Relaxed structures from a DFT study of these cases:
- trimethylindium adsorbed on a full inhibitor layer of (dimethylamino)trimethylsilane (bound by SiMe3(NMe2) → SiC5H14N* + ½ H2; 2.0 per nm²) on bare Mo(110)
- the reaction InMe3 → InMe2* + Me* (InMe3 = trimethylindium) at a full inhibitor layer of (dimethylamino)trimethylsilane (bound by SiMe3(NMe2) → SiC5H14N* + ½ H2; 2.0 per nm²) on bare Mo(110)
- the reaction [C5H14NSi]* + InMe3 → Me* + [C5H14NSi]InMe2* (InMe3 = trimethylindium) at a full inhibitor layer of (dimethylamino)trimethylsilane (bound by SiMe3(NMe2) → SiC5H14N* + ½ H2; 2.0 per nm²) on bare Mo(110)
- trimethylindium adsorbed on a full inhibitor layer of (dimethylamino)trimethylsilane (bound by SiMe3(NMe2) → SiC5H14N* + ½ H2; 2.0 per nm²), less one molecule per cell, on bare Mo(110)
- the reaction InMe3 → InMe2* + Me* (InMe3 = trimethylindium) at a full inhibitor layer of (dimethylamino)trimethylsilane (bound by SiMe3(NMe2) → SiC5H14N* + ½ H2; 2.0 per nm²), less one molecule per cell, on bare Mo(110)

They can include metastable forms and reference structures, such as a clean host or a free molecule. Learned potentials proposed many of the starting structures, and made any amorphous part.

A slab (C13H37InMo88N2Si2), relaxed in r2SCAN+rVV10 with the first 44 atoms held:
143
Lattice="12.9631 0 0 -6.1003 11.8623 0 0 0 27.5" pbc="T T F"
Mo 6.482 0 6
Mo 9.15 0.539 6
Mo 11.819 1.078 6
Mo 1.525 1.618 6
Mo 4.194 2.157 6
Mo 6.863 2.696 6
Mo 9.532 3.235 6
Mo -0.762 3.774 6
Mo 1.906 4.314 6
Mo 4.575 4.853 6
Mo 7.244 5.392 6
Mo -3.05 5.931 6
Mo -0.381 6.47 6
Mo 2.288 7.01 6
Mo 4.957 7.549 6
Mo 7.625 8.088 6
Mo -2.669 8.627 6
Mo 0 9.166 6
Mo 2.669 9.706 6
Mo 5.338 10.245 6
Mo -4.957 10.784 6
Mo -2.288 11.323 6
Mo 0 0 8.223
Mo 2.669 0.539 8.223
Mo 5.338 1.078 8.223
Mo 8.007 1.618 8.223
Mo 10.676 2.157 8.223
Mo 0.381 2.696 8.223
Mo 3.05 3.235 8.223
Mo 5.719 3.774 8.223
Mo 8.388 4.314 8.223
Mo -1.906 4.853 8.223
Mo 0.763 5.392 8.223
Mo 3.431 5.931 8.223
Mo 6.1 6.47 8.223
Mo 8.769 7.01 8.223
Mo -1.525 7.549 8.223
Mo 1.144 8.088 8.223
Mo 3.813 8.627 8.223
Mo 6.482 9.166 8.223
Mo -3.813 9.706 8.223
Mo -1.144 10.245 8.223
Mo 1.525 10.784 8.223
Mo 4.194 11.323 8.223
Mo -0.752 3.756 10.434
Mo 7.605 8.104 10.427
Mo 5.337 10.245 10.449
Mo 6.478 0.002 10.458
Mo 9.143 0.537 10.457
Mo 11.816 1.082 10.457
Mo 1.531 1.621 10.466
Mo 4.194 2.134 10.453
Mo 6.87 2.713 10.466
Mo 9.536 3.233 10.467
Mo 1.904 4.318 10.468
Mo 4.572 4.851 10.46
Mo 7.252 5.399 10.467
Mo 9.897 5.923 10.469
Mo -0.386 6.468 10.478
Mo 2.291 7.014 10.462
Mo 4.956 7.544 10.45
Mo -2.676 8.617 10.477
Mo 0 9.162 10.464
Mo 2.67 9.709 10.458
Mo -4.941 10.8 10.47
Mo -2.286 11.317 10.454
Mo -0.004 0.014 12.576
Mo 5.333 1.076 12.587
Mo 8.011 1.601 12.578
Mo 10.674 2.167 12.588
Mo 0.389 2.674 12.641
Mo 3.037 3.285 12.572
Mo 5.7 3.776 12.586
Mo -1.948 4.839 12.575
Mo 0.784 5.411 12.588
Mo 6.132 6.483 12.567
Mo 8.811 6.968 12.624
Mo 1.145 8.084 12.609
Mo 3.813 8.652 12.583
Mo 6.502 9.153 12.575
Mo -3.808 9.704 12.589
Mo -1.134 10.224 12.586
Mo 1.524 10.775 12.601
Mo 4.194 11.326 12.592
Mo 2.652 0.534 12.723
Mo 3.472 5.992 12.654
Mo -1.509 7.588 12.653
Mo 8.322 4.25 12.768
C -2.662 6.394 14.335
C 1.526 3.394 14.46
H -2.031 5.443 14.512
H 2.641 3.636 14.551
H -1.995 7.161 14.812
H 1.098 4.302 14.932
H 4.292 5.821 14.955
H 4.773 0.385 15.139
N 2.681 0.72 15.131
H 2.726 6.707 15.107
H 12.38 0.527 15.239
N 8.386 4.311 15.178
H 4.3 2.094 15.265
H 6.322 4.795 15.331
H 6.81 7.111 15.285
H 8.9 2.266 15.353
H 10.279 3.366 15.374
H -2.973 10.539 15.413
H -4.705 10.913 15.404
H 6.709 3.075 15.489
C 4.045 1.082 15.584
Si 9.022 5.953 15.629
Si 1.468 1.973 15.676
C 9.252 3.235 15.722
C 3.53 6.204 15.66
C -3.729 11.264 15.737
C 7.038 4.086 15.751
H 5.641 9.914 15.903
H 3.894 10.121 15.916
C -0.178 1.166 16.029
C 7.613 7.124 16.029
H 7.996 8.149 16.049
H -0.915 1.961 16.188
H 3.124 5.355 16.215
C 4.741 9.764 16.506
H 4.134 1.01 16.676
H 9.232 3.226 16.819
H 7.047 4.178 16.847
H -3.711 11.321 16.836
In 4.537 7.657 16.943
H -0.12 0.579 16.951
H 7.236 6.875 17.028
H -2.116 5.194 17.182
H 2.975 3.174 17.306
C 9.94 5.796 17.262
C 2.036 2.619 17.351
H 4.826 10.347 17.425
H -2.724 6.797 17.587
H 1.271 3.305 17.729
H 2.147 1.823 18.092
H 9.317 5.373 18.055
H 5.461 5.79 18.768
C 5.158 6.834 18.867
H 5.979 7.404 19.303
H 4.316 6.87 19.564

A slab (C13H37InMo88N2Si2), relaxed in r2SCAN+rVV10 with the first 44 atoms held:
143
Lattice="12.9631 0 0 -6.1003 11.8623 0 0 0 27.5" pbc="T T F"
Mo 6.482 0 6
Mo 9.15 0.539 6
Mo 11.819 1.078 6
Mo 1.525 1.618 6
Mo 4.194 2.157 6
Mo 6.863 2.696 6
Mo 9.532 3.235 6
Mo -0.762 3.774 6
Mo 1.906 4.314 6
Mo 4.575 4.853 6
Mo 7.244 5.392 6
Mo -3.05 5.931 6
Mo -0.381 6.47 6
Mo 2.288 7.01 6
Mo 4.957 7.549 6
Mo 7.625 8.088 6
Mo -2.669 8.627 6
Mo 0 9.166 6
Mo 2.669 9.706 6
Mo 5.338 10.245 6
Mo -4.957 10.784 6
Mo -2.288 11.323 6
Mo 0 0 8.223
Mo 2.669 0.539 8.223
Mo 5.338 1.078 8.223
Mo 8.007 1.618 8.223
Mo 10.676 2.157 8.223
Mo 0.381 2.696 8.223
Mo 3.05 3.235 8.223
Mo 5.719 3.774 8.223
Mo 8.388 4.314 8.223
Mo -1.906 4.853 8.223
Mo 0.763 5.392 8.223
Mo 3.431 5.931 8.223
Mo 6.1 6.47 8.223
Mo 8.769 7.01 8.223
Mo -1.525 7.549 8.223
Mo 1.144 8.088 8.223
Mo 3.813 8.627 8.223
Mo 6.482 9.166 8.223
Mo -3.813 9.706 8.223
Mo -1.144 10.245 8.223
Mo 1.525 10.784 8.223
Mo 4.194 11.323 8.223
Mo -0.749 3.754 10.428
Mo 4.586 4.839 10.435
Mo 7.619 8.092 10.401
Mo -0.016 9.166 10.437
Mo 5.342 10.251 10.445
Mo -2.292 11.314 10.448
Mo 6.481 0.007 10.466
Mo 9.144 0.541 10.454
Mo 11.815 1.082 10.467
Mo 1.528 1.613 10.481
Mo 4.193 2.126 10.459
Mo 6.875 2.724 10.461
Mo 9.529 3.238 10.47
Mo 1.909 4.317 10.461
Mo 7.25 5.405 10.476
Mo 9.9 5.921 10.469
Mo -0.389 6.475 10.471
Mo 2.29 7.02 10.459
Mo 4.944 7.542 10.458
Mo -2.674 8.615 10.47
Mo 2.668 9.707 10.479
Mo -4.925 10.801 10.467
Mo 6.529 9.121 12.526
Mo 12.945 0.032 12.64
Mo 5.293 1.084 12.569
Mo 8.04 1.62 12.6
Mo 10.73 2.222 12.588
Mo 3.04 3.327 12.569
Mo 5.698 3.808 12.575
Mo -1.942 4.845 12.586
Mo 0.742 5.338 12.582
Mo 3.451 6.011 12.627
Mo 6.133 6.48 12.594
Mo 8.809 6.98 12.611
Mo -1.483 7.591 12.642
Mo -3.805 9.725 12.596
Mo -1.144 10.221 12.572
Mo 1.474 10.753 12.613
Mo 2.63 0.54 12.744
Mo 0.397 2.677 12.665
Mo 1.172 8.057 12.657
Mo 3.847 8.653 12.67
Mo 4.127 11.365 12.682
Mo 8.337 4.221 12.805
C 8.489 0.014 14.34
C -2.668 6.438 14.318
C 1.552 3.541 14.434
C 2.774 7.508 14.38
H 2.661 3.853 14.48
H -2.036 5.496 14.516
H 8.127 1.018 14.68
H 3.045 6.478 14.738
H 1.719 7.664 14.733
H -1.999 7.222 14.768
In 5.617 10.205 14.832
H 3.432 11.783 14.75
H 1.094 4.45 14.887
H 1.78 11.155 14.921
H 4.819 0.421 15.048
H 3.387 8.184 15.004
H 4.449 2.167 15.129
N 2.755 0.879 15.16
N 8.517 4.34 15.237
H 6.725 7.035 15.339
H 9.266 2.37 15.445
H 10.508 3.61 15.431
H 6.428 4.661 15.442
H 12.369 1.087 15.537
C 4.164 1.182 15.507
H -2.99 10.686 15.492
H 6.947 2.979 15.604
Si 9.033 6.032 15.644
H -4.69 11.157 15.59
Si 1.639 2.212 15.74
C 9.503 3.376 15.787
C 7.207 4.013 15.847
C -3.676 11.466 15.841
C 7.564 7.114 16.032
H 7.883 8.16 16.004
C -0.006 1.563 16.324
H 4.329 1.147 16.591
H -0.573 2.432 16.676
H 9.494 3.387 16.884
H 7.241 4.12 16.942
H -3.576 11.563 16.933
H 7.217 6.89 17.047
C 5.362 10.155 16.994
H 3.375 3.476 17.057
H 0.098 0.874 17.165
H -2.026 5.474 17.203
C 2.436 2.962 17.272
C -2.979 6.002 17.269
H 4.87 9.228 17.29
H 4.761 11.003 17.323
H 6.339 10.204 17.479
H -2.762 7.037 17.55
H 1.745 3.701 17.687
H 2.625 2.222 18.055
H 9.404 5.564 18.085
